Relaxed structures from a DFT study of H2 adsorbed on Ru(0001) precovered with 6.9 Cl per nm²

They can include metastable forms and reference structures, such as a clean host or a free molecule. Learned potentials proposed many of the starting structures, and made any amorphous part.

A slab (Cl7H2Ru64), relaxed in rev-vdW-DF2 with the first 32 atoms held:
73
Lattice="10.8425 0 0 -5.4212 9.3898 0 0 0 25" pbc="T T F"
Ru 0 1.565 6
Ru 2.711 1.565 6
Ru 5.421 1.565 6
Ru 8.132 1.565 6
Ru -1.355 3.912 6
Ru 1.355 3.912 6
Ru 4.066 3.912 6
Ru 6.777 3.912 6
Ru -2.711 6.26 6
Ru 0 6.26 6
Ru 2.711 6.26 6
Ru 5.421 6.26 6
Ru -4.066 8.607 6
Ru -1.355 8.607 6
Ru 1.355 8.607 6
Ru 4.066 8.607 6
Ru 1.355 0.783 8.138
Ru 4.066 0.783 8.138
Ru 6.777 0.783 8.138
Ru 9.487 0.783 8.138
Ru 0 3.13 8.138
Ru 2.711 3.13 8.138
Ru 5.421 3.13 8.138
Ru 8.132 3.13 8.138
Ru -1.355 5.477 8.138
Ru 1.355 5.477 8.138
Ru 4.066 5.477 8.138
Ru 6.777 5.477 8.138
Ru -2.711 7.825 8.138
Ru 0 7.825 8.138
Ru 2.711 7.825 8.138
Ru 5.421 7.825 8.138
Ru -0.002 1.56 10.276
Ru 2.71 1.567 10.27
Ru 5.427 1.572 10.27
Ru 8.136 1.555 10.273
Ru -1.341 3.908 10.284
Ru 1.36 3.904 10.268
Ru 4.071 3.909 10.26
Ru 6.773 3.915 10.264
Ru 5.426 6.248 10.262
Ru -2.707 6.258 10.273
Ru -0.004 6.258 10.274
Ru 2.723 6.257 10.271
Ru -4.058 8.616 10.283
Ru -1.356 8.598 10.273
Ru 1.357 8.604 10.272
Ru 4.063 8.608 10.274
Ru 1.373 0.799 12.341
Ru 4.044 0.774 12.305
Ru 6.768 0.765 12.332
Ru 9.511 0.796 12.337
Ru 0.027 3.133 12.336
Ru 5.454 3.138 12.324
Ru 8.094 3.117 12.308
Ru 1.339 5.457 12.302
Ru 4.094 5.496 12.319
Ru 6.785 5.482 12.312
Ru -2.707 7.817 12.348
Ru 0.014 7.832 12.315
Ru 2.696 7.819 12.346
Ru 5.397 7.796 12.303
Ru 2.718 3.134 12.351
Ru -1.358 5.479 12.356
H 3.262 3.445 14.027
H 2.51 3.026 14.126
Cl 2.8 0.212 14.317
Cl 6.748 2.707 14.328
Cl 0.227 4.682 14.315
Cl -2.918 6.141 14.329
Cl 4.306 6.871 14.307
Cl 1.144 8.518 14.327
Cl 9.969 1.076 14.593

A slab (Cl7H2Ru64), relaxed in rev-vdW-DF2 with the first 32 atoms held:
73
Lattice="10.8425 0 0 -5.4212 9.3898 0 0 0 25" pbc="T T F"
Ru 0 1.565 6
Ru 2.711 1.565 6
Ru 5.421 1.565 6
Ru 8.132 1.565 6
Ru -1.355 3.912 6
Ru 1.355 3.912 6
Ru 4.066 3.912 6
Ru 6.777 3.912 6
Ru -2.711 6.26 6
Ru 0 6.26 6
Ru 2.711 6.26 6
Ru 5.421 6.26 6
Ru -4.066 8.607 6
Ru -1.355 8.607 6
Ru 1.355 8.607 6
Ru 4.066 8.607 6
Ru 1.355 0.783 8.138
Ru 4.066 0.783 8.138
Ru 6.777 0.783 8.138
Ru 9.487 0.783 8.138
Ru 0 3.13 8.138
Ru 2.711 3.13 8.138
Ru 5.421 3.13 8.138
Ru 8.132 3.13 8.138
Ru -1.355 5.477 8.138
Ru 1.355 5.477 8.138
Ru 4.066 5.477 8.138
Ru 6.777 5.477 8.138
Ru -2.711 7.825 8.138
Ru 0 7.825 8.138
Ru 2.711 7.825 8.138
Ru 5.421 7.825 8.138
Ru -0.001 1.567 10.273
Ru 2.719 1.57 10.271
Ru 5.42 1.57 10.272
Ru 8.141 1.567 10.271
Ru -1.351 3.911 10.276
Ru 1.353 3.896 10.292
Ru 4.07 3.91 10.273
Ru 6.785 3.897 10.292
Ru -2.703 6.265 10.267
Ru 0 6.264 10.269
Ru 2.723 6.263 10.26
Ru 5.418 6.262 10.262
Ru -4.071 8.597 10.266
Ru -1.351 8.608 10.268
Ru 1.367 8.597 10.267
Ru 4.071 8.605 10.266
Ru 1.356 0.805 12.298
Ru 4.066 0.764 12.312
Ru 6.781 0.807 12.297
Ru -1.353 5.474 12.311
Ru 1.37 5.518 12.301
Ru 4.067 5.471 12.308
Ru 6.769 5.52 12.304
Ru -2.698 7.841 12.325
Ru -0.006 7.842 12.336
Ru 2.705 7.791 12.322
Ru 5.432 7.792 12.327
Ru 9.487 0.777 12.355
Ru -0.017 3.124 12.372
Ru 2.73 3.123 12.355
Ru 5.409 3.125 12.364
Ru 8.154 3.123 12.357
H 9.492 0.154 14.031
H 9.477 1.017 14.126
Cl 1.346 2.061 14.342
Cl 6.774 2.062 14.342
Cl 4.066 4.182 14.334
Cl 1.643 6.882 14.323
Cl 6.468 6.865 14.334
Cl -1.364 8.807 14.321
Cl -1.34 4.326 14.385

A slab (Cl7H2Ru64), relaxed in rev-vdW-DF2 with the first 32 atoms held:
73
Lattice="10.8425 0 0 -5.4212 9.3898 0 0 0 25" pbc="T T F"
Ru 0 1.565 6
Ru 2.711 1.565 6
Ru 5.421 1.565 6
Ru 8.132 1.565 6
Ru -1.355 3.912 6
Ru 1.355 3.912 6
Ru 4.066 3.912 6
Ru 6.777 3.912 6
Ru -2.711 6.26 6
Ru 0 6.26 6
Ru 2.711 6.26 6
Ru 5.421 6.26 6
Ru -4.066 8.607 6
Ru -1.355 8.607 6
Ru 1.355 8.607 6
Ru 4.066 8.607 6
Ru 1.355 0.783 8.138
Ru 4.066 0.783 8.138
Ru 6.777 0.783 8.138
Ru 9.487 0.783 8.138
Ru 0 3.13 8.138
Ru 2.711 3.13 8.138
Ru 5.421 3.13 8.138
Ru 8.132 3.13 8.138
Ru -1.355 5.477 8.138
Ru 1.355 5.477 8.138
Ru 4.066 5.477 8.138
Ru 6.777 5.477 8.138
Ru -2.711 7.825 8.138
Ru 0 7.825 8.138
Ru 2.711 7.825 8.138
Ru 5.421 7.825 8.138
Ru 0.002 1.557 10.27
Ru 2.72 1.562 10.264
Ru 5.431 1.564 10.273
Ru 8.14 1.561 10.26
Ru -1.346 3.911 10.279
Ru 1.356 3.906 10.257
Ru 4.069 3.914 10.261
Ru 6.783 3.92 10.277
Ru -2.708 6.259 10.306
Ru -0.007 6.255 10.279
Ru 2.711 6.261 10.27
Ru 5.423 6.253 10.276
Ru -4.055 8.598 10.275
Ru -1.355 8.609 10.275
Ru 1.358 8.608 10.262
Ru 4.068 8.603 10.262
Ru 9.502 0.749 12.324
Ru 1.393 0.785 12.311
Ru 4.06 0.779 12.318
Ru 6.803 0.807 12.32
Ru 0.008 3.135 12.315
Ru 2.718 3.121 12.336
Ru 8.129 3.083 12.32
Ru 5.405 3.155 12.315
Ru 1.347 5.445 12.309
Ru 4.073 5.471 12.315
Ru 0.044 7.841 12.323
Ru 2.678 7.826 12.322
Ru 5.388 7.85 12.323
Ru -1.344 5.452 12.367
Ru 6.753 5.481 12.36
Ru -2.694 7.843 12.354
H 3.143 2.994 14.085
H 2.338 3.243 14.098
Cl 2.865 0.253 14.338
Cl 0.105 4.425 14.342
Cl 5.123 4.749 14.345
Cl -2.708 6.265 14.304
Cl 7.319 2.052 14.367
Cl 1.339 7.669 14.371
Cl 4.866 9.049 14.373

A slab (Cl7H2Ru64), relaxed in rev-vdW-DF2 with the first 32 atoms held:
73
Lattice="10.8425 0 0 -5.4212 9.3898 0 0 0 25" pbc="T T F"
Ru 0 1.565 6
Ru 2.711 1.565 6
Ru 5.421 1.565 6
Ru 8.132 1.565 6
Ru -1.355 3.912 6
Ru 1.355 3.912 6
Ru 4.066 3.912 6
Ru 6.777 3.912 6
Ru -2.711 6.26 6
Ru 0 6.26 6
Ru 2.711 6.26 6
Ru 5.421 6.26 6
Ru -4.066 8.607 6
Ru -1.355 8.607 6
Ru 1.355 8.607 6
Ru 4.066 8.607 6
Ru 1.355 0.783 8.138
Ru 4.066 0.783 8.138
Ru 6.777 0.783 8.138
Ru 9.487 0.783 8.138
Ru 0 3.13 8.138
Ru 2.711 3.13 8.138
Ru 5.421 3.13 8.138
Ru 8.132 3.13 8.138
Ru -1.355 5.477 8.138
Ru 1.355 5.477 8.138
Ru 4.066 5.477 8.138
Ru 6.777 5.477 8.138
Ru -2.711 7.825 8.138
Ru 0 7.825 8.138
Ru 2.711 7.825 8.138
Ru 5.421 7.825 8.138
Ru 0.003 1.561 10.276
Ru 2.709 1.565 10.273
Ru 5.428 1.574 10.266
Ru 8.131 1.556 10.267
Ru -1.338 3.912 10.291
Ru 1.358 3.903 10.27
Ru 4.07 3.909 10.266
Ru 6.773 3.914 10.262
Ru 5.425 6.247 10.26
Ru -2.707 6.257 10.273
Ru -0.005 6.258 10.272
Ru 2.726 6.255 10.268
Ru -4.052 8.618 10.292
Ru -1.355 8.597 10.271
Ru 1.357 8.603 10.268
Ru 4.062 8.605 10.269
Ru 4.046 0.769 12.297
Ru 6.769 0.763 12.326
Ru 9.491 0.782 12.311
Ru 5.455 3.136 12.326
Ru 8.091 3.115 12.304
Ru 1.338 5.46 12.297
Ru 4.093 5.499 12.323
Ru 6.783 5.479 12.309
Ru 0.016 7.833 12.312
Ru 2.693 7.82 12.336
Ru 5.394 7.791 12.301
Ru 1.35 0.801 12.372
Ru 0.018 3.115 12.355
Ru 2.716 3.133 12.355
Ru -1.359 5.489 12.363
Ru -2.694 7.811 12.356
H 3.261 3.432 14.031
H 2.51 3.01 14.127
Cl 2.968 0.136 14.344
Cl 6.776 2.69 14.333
Cl 0.248 4.811 14.338
Cl -2.938 6.112 14.335
Cl 4.354 6.869 14.324
Cl 1.182 8.501 14.322
Cl -0.34 1.31 14.388

A slab (Cl7H2Ru64), relaxed in rev-vdW-DF2 with the first 32 atoms held:
73
Lattice="10.8425 0 0 -5.4212 9.3898 0 0 0 25" pbc="T T F"
Ru 0 1.565 6
Ru 2.711 1.565 6
Ru 5.421 1.565 6
Ru 8.132 1.565 6
Ru -1.355 3.912 6
Ru 1.355 3.912 6
Ru 4.066 3.912 6
Ru 6.777 3.912 6
Ru -2.711 6.26 6
Ru 0 6.26 6
Ru 2.711 6.26 6
Ru 5.421 6.26 6
Ru -4.066 8.607 6
Ru -1.355 8.607 6
Ru 1.355 8.607 6
Ru 4.066 8.607 6
Ru 1.355 0.783 8.138
Ru 4.066 0.783 8.138
Ru 6.777 0.783 8.138
Ru 9.487 0.783 8.138
Ru 0 3.13 8.138
Ru 2.711 3.13 8.138
Ru 5.421 3.13 8.138
Ru 8.132 3.13 8.138
Ru -1.355 5.477 8.138
Ru 1.355 5.477 8.138
Ru 4.066 5.477 8.138
Ru 6.777 5.477 8.138
Ru -2.711 7.825 8.138
Ru 0 7.825 8.138
Ru 2.711 7.825 8.138
Ru 5.421 7.825 8.138
Ru 0.002 1.559 10.274
Ru 2.706 1.562 10.266
Ru 5.434 1.564 10.267
Ru 8.133 1.554 10.259
Ru -1.349 3.912 10.262
Ru 1.359 3.91 10.279
Ru 4.069 3.908 10.274
Ru 6.773 3.903 10.265
Ru 2.72 6.245 10.278
Ru -2.705 6.27 10.268
Ru 0.008 6.261 10.268
Ru 5.421 6.263 10.275
Ru -4.048 8.605 10.274
Ru -1.35 8.599 10.275
Ru 1.345 8.61 10.271
Ru 4.083 8.611 10.271
Ru 1.33 0.798 12.333
Ru 4.088 0.76 12.336
Ru 6.815 0.798 12.332
Ru 9.447 0.803 12.328
Ru 0.018 3.111 12.32
Ru 2.727 3.137 12.336
Ru 5.415 3.128 12.32
Ru 8.129 3.141 12.303
Ru -1.366 5.466 12.312
Ru 1.323 5.494 12.335
Ru 6.804 5.458 12.302
Ru -2.727 7.839 12.349
Ru 0.012 7.781 12.334
Ru 2.732 7.817 12.29
Ru 5.422 7.837 12.326
Ru 4.081 5.471 12.36
H 4.648 0.651 14.035
H 3.797 0.764 14.108
Cl 0.959 2.205 14.347
Cl 4.243 3.728 14.337
Cl 8.091 4.65 14.257
Cl 4.097 7.175 14.283
Cl 8.103 0.917 14.384
Cl 0.571 6.586 14.38
Cl -3.142 7.977 14.633

A slab (Cl7H2Ru64), relaxed in rev-vdW-DF2 with the first 32 atoms held:
73
Lattice="10.8425 0 0 -5.4212 9.3898 0 0 0 25" pbc="T T F"
Ru 0 1.565 6
Ru 2.711 1.565 6
Ru 5.421 1.565 6
Ru 8.132 1.565 6
Ru -1.355 3.912 6
Ru 1.355 3.912 6
Ru 4.066 3.912 6
Ru 6.777 3.912 6
Ru -2.711 6.26 6
Ru 0 6.26 6
Ru 2.711 6.26 6
Ru 5.421 6.26 6
Ru -4.066 8.607 6
Ru -1.355 8.607 6
Ru 1.355 8.607 6
Ru 4.066 8.607 6
Ru 1.355 0.783 8.138
Ru 4.066 0.783 8.138
Ru 6.777 0.783 8.138
Ru 9.487 0.783 8.138
Ru 0 3.13 8.138
Ru 2.711 3.13 8.138
Ru 5.421 3.13 8.138
Ru 8.132 3.13 8.138
Ru -1.355 5.477 8.138
Ru 1.355 5.477 8.138
Ru 4.066 5.477 8.138
Ru 6.777 5.477 8.138
Ru -2.711 7.825 8.138
Ru 0 7.825 8.138
Ru 2.711 7.825 8.138
Ru 5.421 7.825 8.138
Ru 8.137 1.546 10.271
Ru 0.001 1.569 10.262
Ru 2.712 1.569 10.261
Ru 5.427 1.559 10.268
Ru -1.34 3.918 10.276
Ru 1.362 3.908 10.276
Ru 4.066 3.91 10.269
Ru 6.765 3.916 10.273
Ru -2.709 6.253 10.266
Ru 0.002 6.259 10.273
Ru 2.717 6.259 10.275
Ru 5.423 6.261 10.275
Ru -4.065 8.601 10.264
Ru -1.343 8.605 10.261
Ru 1.353 8.599 10.274
Ru 4.069 8.607 10.275
Ru 1.376 0.779 12.309
Ru 4.051 0.764 12.312
Ru 6.769 0.791 12.324
Ru 9.526 0.812 12.333
Ru -0.002 3.108 12.331
Ru 2.729 3.149 12.329
Ru 5.425 3.097 12.329
Ru 8.121 3.116 12.289
Ru 4.068 5.435 12.332
Ru -1.397 5.488 12.335
Ru 1.321 5.498 12.333
Ru 6.8 5.492 12.331
Ru -2.706 7.842 12.307
Ru 0.015 7.804 12.335
Ru 2.751 7.845 12.338
Ru 5.401 7.822 12.329
Cl 2.736 0.018 14.258
Cl 6.599 2.184 14.297
Cl -0.688 2.051 14.379
Cl 3.364 4.206 14.387
Cl -2.755 5.411 14.38
Cl 0.729 6.765 14.384
Cl 4.179 7.748 14.39
H 0.109 8.998 16.429
H 5.181 0.144 16.823

A slab (Cl7H2Ru64), relaxed in rev-vdW-DF2 with the first 32 atoms held:
73
Lattice="10.8425 0 0 -5.4212 9.3898 0 0 0 22.5" pbc="T T F"
Ru 0 1.565 6
Ru 2.711 1.565 6
Ru 5.421 1.565 6
Ru 8.132 1.565 6
Ru -1.355 3.912 6
Ru 1.355 3.912 6
Ru 4.066 3.912 6
Ru 6.777 3.912 6
Ru -2.711 6.26 6
Ru 0 6.26 6
Ru 2.711 6.26 6
Ru 5.421 6.26 6
Ru -4.066 8.607 6
Ru -1.355 8.607 6
Ru 1.355 8.607 6
Ru 4.066 8.607 6
Ru 1.355 0.783 8.138
Ru 4.066 0.783 8.138
Ru 6.777 0.783 8.138
Ru 9.487 0.783 8.138
Ru 0 3.13 8.138
Ru 2.711 3.13 8.138
Ru 5.421 3.13 8.138
Ru 8.132 3.13 8.138
Ru -1.355 5.477 8.138
Ru 1.355 5.477 8.138
Ru 4.066 5.477 8.138
Ru 6.777 5.477 8.138
Ru -2.711 7.825 8.138
Ru 0 7.825 8.138
Ru 2.711 7.825 8.138
Ru 5.421 7.825 8.138
Ru -0.004 1.553 10.276
Ru 2.712 1.562 10.27
Ru 5.422 1.565 10.274
Ru 8.142 1.564 10.275
Ru -1.358 3.906 10.269
Ru 1.369 3.912 10.272
Ru 4.063 3.909 10.277
Ru 6.777 3.913 10.271
Ru 5.429 6.244 10.268
Ru -2.708 6.264 10.263
Ru 0.003 6.258 10.26
Ru 2.715 6.256 10.265
Ru -4.061 8.615 10.279
Ru -1.346 8.605 10.273
Ru 1.36 8.6 10.264
Ru 4.062 8.613 10.27
Ru 6.77 0.747 12.311
Ru 1.367 0.805 12.335
Ru 4.054 0.781 12.343
Ru 9.497 0.802 12.347
Ru 0.003 3.141 12.309
Ru 2.721 3.121 12.33
Ru 8.086 3.136 12.331
Ru 5.453 3.151 12.331
Ru -1.335 5.474 12.313
Ru 1.339 5.462 12.32
Ru 4.056 5.491 12.324
Ru 6.813 5.507 12.332
Ru -2.715 7.796 12.323
Ru 0.016 7.84 12.318
Ru 2.721 7.797 12.32
Ru 5.399 7.821 12.302
Cl 2.635 1.662 14.29
Cl 0.037 4.736 14.266
Cl 3.951 6.972 14.263
Cl 0.329 9.101 14.338
Cl 6.74 3.135 14.382
Cl -3.367 6.751 14.386
Cl 9.749 1.039 14.627
H 4.217 4.256 15.926
H 3.599 4.029 16.289

A slab (Cl7H2Ru64), relaxed in rev-vdW-DF2 with the first 32 atoms held:
73
Lattice="10.8425 0 0 -5.4212 9.3898 0 0 0 22.5" pbc="T T F"
Ru 0 1.565 6
Ru 2.711 1.565 6
Ru 5.421 1.565 6
Ru 8.132 1.565 6
Ru -1.355 3.912 6
Ru 1.355 3.912 6
Ru 4.066 3.912 6
Ru 6.777 3.912 6
Ru -2.711 6.26 6
Ru 0 6.26 6
Ru 2.711 6.26 6
Ru 5.421 6.26 6
Ru -4.066 8.607 6
Ru -1.355 8.607 6
Ru 1.355 8.607 6
Ru 4.066 8.607 6
Ru 1.355 0.783 8.138
Ru 4.066 0.783 8.138
Ru 6.777 0.783 8.138
Ru 9.487 0.783 8.138
Ru 0 3.13 8.138
Ru 2.711 3.13 8.138
Ru 5.421 3.13 8.138
Ru 8.132 3.13 8.138
Ru -1.355 5.477 8.138
Ru 1.355 5.477 8.138
Ru 4.066 5.477 8.138
Ru 6.777 5.477 8.138
Ru -2.711 7.825 8.138
Ru 0 7.825 8.138
Ru 2.711 7.825 8.138
Ru 5.421 7.825 8.138
Ru 0.013 1.572 10.269
Ru 2.718 1.558 10.278
Ru 5.427 1.56 10.272
Ru 8.126 1.559 10.278
Ru -1.357 3.907 10.265
Ru 1.358 3.907 10.269
Ru 4.071 3.905 10.273
Ru 6.777 3.915 10.27
Ru -2.708 6.258 10.261
Ru 0.011 6.255 10.265
Ru 2.71 6.261 10.273
Ru 5.428 6.262 10.265
Ru -4.061 8.606 10.261
Ru -1.358 8.611 10.272
Ru 1.372 8.604 10.277
Ru 4.066 8.596 10.271
Ru 1.35 0.76 12.321
Ru 4.075 0.794 12.329
Ru 6.751 0.78 12.335
Ru 9.503 0.761 12.305
Ru -0.041 3.144 12.335
Ru 2.679 3.141 12.33
Ru 5.43 3.122 12.338
Ru 8.159 3.136 12.322
Ru 1.372 5.429 12.33
Ru -1.36 5.497 12.308
Ru 4.098 5.485 12.311
Ru 6.759 5.477 12.32
Ru -2.692 7.812 12.321
Ru -0.008 7.813 12.307
Ru 2.692 7.817 12.348
Ru 5.441 7.848 12.315
Cl 5.395 1.394 14.299
Cl 5.502 5.045 14.325
Cl -1.408 7.045 14.264
Cl -5.294 9.309 14.264
Cl -1.459 3.043 14.384
Cl 2.033 4.257 14.378
Cl 2.371 7.89 14.629
H 2.3 1.448 15.722
H 2.898 1.156 16.071
